Relaxed structures: P21/c NdS2(100) on Fd-3m Ge(100)

1 cell of NdS2(100) on 2 of Ge(100), with [010] along [011]; the film is strained by −0.4% and −0.9% in the plane and +0.5% along its normal. The learned potential PET-MAD placed the film on the substrate, for up to three pairs of terminations. DFT then relaxed up to 6 Å on each side of the interface, with the rest of the substrate held and the rest of the film rigid, and the same atoms of each slab alone.

The interface (32 Ge, 4 H, 12 Nd and 24 S atoms), relaxed in r2SCAN+rVV10:
72
Lattice="4.0008 0 0 0 8.0016 0 0 0 60.48" pbc="T T F"
H 1.194 2.016 6.9
H 2.812 2.007 6.905
H 1.194 6.016 6.9
H 2.812 6.008 6.905
Ge 0.005 2.009 7.844
Ge 0.005 6.01 7.844
Ge 0.003 0.008 9.222
Ge 0.003 4.009 9.222
Ge 2.004 0.005 10.631
Ge 2.004 4.005 10.631
Ge 2.001 2.005 12.052
Ge 2.001 6.005 12.052
Ge 0 2 13.469
Ge 0 6.001 13.469
Ge 0 0 14.883
Ge 0 4.001 14.883
Ge 2 0 16.297
Ge 2 4.001 16.297
Ge 2 2 17.712
Ge 2 6.001 17.712
Ge 0 2 19.127
Ge 0 6.001 19.127
Ge 0 0 20.541
Ge 0 4.001 20.541
Ge 2 0 21.956
Ge 2 4.001 21.956
Ge 2 2 23.37
Ge 2 6.001 23.37
Ge 3.994 2.028 24.798
Ge 3.996 6.031 24.797
Ge 0.032 0.033 26.228
Ge 0.037 4.036 26.22
Ge 2.031 0.052 27.689
Ge 2.039 4.065 27.676
Ge 1.295 2.068 28.969
Ge 1.244 6.056 28.968
S 2.52 1.552 31.026
S 2.437 5.545 31.032
Nd 0.339 7.478 31.742
Nd 0.607 3.472 31.788
S 0.802 1.464 34.014
S 2.795 3.74 33.968
S 0.05 5.477 34.004
S 2.069 7.74 33.968
Nd 2.576 1.654 36.234
Nd 2.283 5.655 36.235
S 0.469 3.621 36.988
S 0.388 7.621 36.989
S 2.464 1.601 39.144
S 2.393 5.602 39.145
Nd 0.576 3.569 39.897
Nd 0.281 7.57 39.899
S 2.795 3.768 42.12
S 2.066 7.77 42.119
S 0.798 1.456 42.153
S 0.063 5.454 42.155
Nd 2.576 1.657 44.376
Nd 2.283 5.658 44.377
S 0.469 3.623 45.13
S 0.388 7.623 45.13
S 2.464 1.603 47.285
S 2.393 5.604 47.287
Nd 0.576 3.571 48.039
Nd 0.281 7.572 48.04
S 2.808 3.744 50.318
S 2.054 7.747 50.316
S 0.811 1.459 50.35
S 0.048 5.457 50.351
Nd 2.589 1.641 52.604
Nd 2.272 5.643 52.607
S 0.489 3.597 53.449
S 0.371 7.596 53.451

The strained slab of P21/c NdS2(100) alone (12 Nd and 24 S atoms), relaxed in r2SCAN+rVV10:
36
Lattice="4.0008 0 0 0 8.0016 0 0 0 35.84" pbc="T T F"
S 2.472 1.712 6.712
S 2.33 5.713 6.711
Nd 0.583 3.646 7.562
Nd 0.219 7.646 7.562
S 0.766 1.576 9.799
S 2.784 3.841 9.757
S 0.036 5.577 9.799
S 2.019 7.841 9.757
Nd 2.549 1.745 12.018
Nd 2.256 5.746 12.019
S 0.443 3.711 12.772
S 0.361 7.711 12.773
S 2.437 1.691 14.927
S 2.366 5.692 14.929
Nd 0.549 3.659 15.681
Nd 0.254 7.66 15.682
S 0.771 1.546 17.936
S 2.768 3.859 17.904
S 0.036 5.544 17.939
S 2.039 7.861 17.902
Nd 2.549 1.747 20.159
Nd 2.256 5.749 20.16
S 0.443 3.714 20.913
S 0.361 7.714 20.914
S 2.437 1.694 23.069
S 2.366 5.695 23.07
Nd 0.549 3.662 23.822
Nd 0.254 7.663 23.824
S 0.784 1.549 26.134
S 2.781 3.835 26.102
S 0.021 5.547 26.134
S 2.027 7.837 26.1
Nd 2.562 1.732 28.387
Nd 2.244 5.734 28.39
S 0.462 3.687 29.232
S 0.344 7.687 29.235
